Relaxed surfaces of PtCuPd (P-3m1)

Miller indices refer to the conventional cell with roughly a = 2.7 Å, c = 13.1 Å. A slab's termination, or an adsorbate's site, needn't be the most stable one. Unless it was free, the lattice is the bulk crystal's, which may come from another functional.

A (0001) slab (2 Cu, 2 Pd and 2 Pt atoms, net moment 0.5 μB), relaxed in r2SCAN with the first 2 atoms held:
6
Lattice="2.7267 0 0 -1.3633 2.3614 0 0 0 25.0189" pbc="T T F"
Pt 0 0 11.339
Cu 0 1.574 13.462
Pd 0 1.574 7.143
Cu 1.363 0.787 9.212
Pd 1.363 0.787 15.539
Pt 0 0 17.88

A (01-12) slab (10 Cu, 10 Pd and 10 Pt atoms, net moment 1.4 μB), relaxed in r2SCAN:
30
Lattice="2.7267 0 0 0 13.9066 0 0 0 23.2736" pbc="T T F"
Pd 1.363 8.605 7.108
Pd 1.363 3.763 7.17
Pt 0 6.193 7.224
Pt 1.363 13.149 7.244
Cu 0 1.535 7.308
Cu 0 10.919 7.261
Pd 0 9.436 9.348
Cu 1.363 2.299 9.411
Pt 1.363 6.975 9.449
Cu 1.363 11.659 9.428
Pt 0 0.018 9.455
Pd 0 4.495 9.453
Pt 1.363 0.802 11.637
Cu 0 3.073 11.631
Pt 0 7.755 11.637
Pd 1.363 10.223 11.586
Cu 0 12.437 11.642
Pd 1.363 5.287 11.688
Pt 0 1.585 13.819
Cu 1.363 3.852 13.846
Pt 1.363 8.535 13.825
Pd 0 11.016 13.821
Pd 0 6.074 13.926
Cu 1.363 13.212 13.863
Cu 0 0.069 15.966
Pt 1.363 2.361 16.03
Cu 0 4.592 16.013
Pt 0 9.317 16.05
Pd 1.363 11.747 16.104
Pd 1.363 6.906 16.166
